Relaxed surfaces of SiC2N4 (Pn-3m)

Miller indices refer to the conventional cell with roughly a = 6.7 Å. A slab's termination, or an adsorbate's site, needn't be the most stable one. Unless it was free, the lattice is the bulk crystal's, which may come from another functional.

A (100) slab (8 C, 16 N and 4 Si atoms), relaxed in r2SCAN with the first 11 atoms held:
28
Lattice="6.6413 0 0 0 6.6413 0 0 0 26.0352" pbc="T T F"
C 3.321 0 10.874
C 0 3.321 10.874
N 5.948 4.014 11.566
N 4.014 5.948 11.566
Si 4.981 4.981 12.534
N 4.014 4.014 13.501
N 5.948 5.948 13.501
C 0 0 14.194
C 3.321 3.321 14.194
N 0.693 0.693 14.887
N 2.628 2.628 14.887
N 1.798 4.31 6.542
N 1.536 5.656 6.541
C 2.152 3.588 7.463
C 1.177 6.377 7.462
N 0.764 0.595 8.22
N 2.561 2.728 8.223
Si 1.661 1.661 9.222
N 2.688 0.754 10.185
N 0.632 2.567 10.184
Si 1.975 1.346 15.751
N 3.153 0.166 15.988
C 3.869 6.078 16.626
N 4.631 5.305 17.162
N 1.412 1.908 17.257
C 0.571 2.735 17.557
N 6.389 3.544 17.892
Si 5.25 4.607 18.615

A (221) slab (20 C, 40 N and 10 Si atoms), relaxed in r2SCAN with the first 44 atoms held:
70
Lattice="9.3922 0 0 4.6961 14.0883 0 0 0 28.8503" pbc="T T F"
N 8.024 4.826 11.105
N 10.76 4.826 11.105
N 4.696 1.239 11.288
C 2.348 5.479 11.335
C 7.044 5.479 11.335
N 9.392 9.719 11.383
N 3.328 6.132 11.566
N 6.064 6.132 11.566
N 9.392 2.545 11.749
Si 4.696 7.044 11.889
C 4.696 1.565 12.442
C 9.392 1.565 12.442
Si 9.392 10.175 12.996
N 9.392 0.585 13.135
N 8.024 11.087 13.318
N 10.76 11.087 13.318
N 4.696 7.5 13.501
C 7.044 11.74 13.549
C 11.74 11.74 13.549
N 4.696 1.892 13.597
N 6.064 12.394 13.78
N 12.72 12.394 13.78
N 9.392 8.807 13.963
Si 4.696 13.306 14.103
C 4.696 7.827 14.656
C 9.392 7.827 14.656
Si 4.696 2.348 15.21
N 9.392 6.847 15.349
N 3.328 3.26 15.532
N 6.064 3.26 15.532
N 4.696 13.762 15.715
C 2.348 3.913 15.763
C 7.044 3.913 15.763
N 4.696 8.153 15.811
N 8.024 4.567 15.994
N 10.76 4.567 15.994
N 4.696 0.98 16.177
Si 9.392 5.479 16.316
C 0 0 16.87
C 4.696 0 16.87
Si 4.696 8.61 17.423
N 9.392 13.108 17.563
N 3.328 9.522 17.746
N 6.064 9.522 17.746
N 9.392 3.564 6.702
C 9.392 3.536 7.893
N 9.392 3.482 9.139
N 9.392 10.814 9.191
C 9.392 10.317 10.271
Si 9.392 3.878 10.72
Si 9.392 11.484 17.804
N 9.392 0.381 18.017
C 7.01 10.166 18.056
C 11.775 10.166 18.056
N 4.696 7.21 18.383
N 7.989 10.823 18.364
N 10.796 10.823 18.364
C 4.696 6.119 18.843
N 4.696 5.012 19.346
Si 9.392 0.292 19.698
Si 4.696 3.44 19.734
N 3.284 2.726 20
N 6.108 2.726 20
C 2.301 1.991 20.062
C 7.092 1.991 20.062
N 1.343 1.311 20.157
N 8.049 1.311 20.157
N 4.696 10.55 20.249
C 4.696 11.723 20.345
N 4.696 12.994 20.506
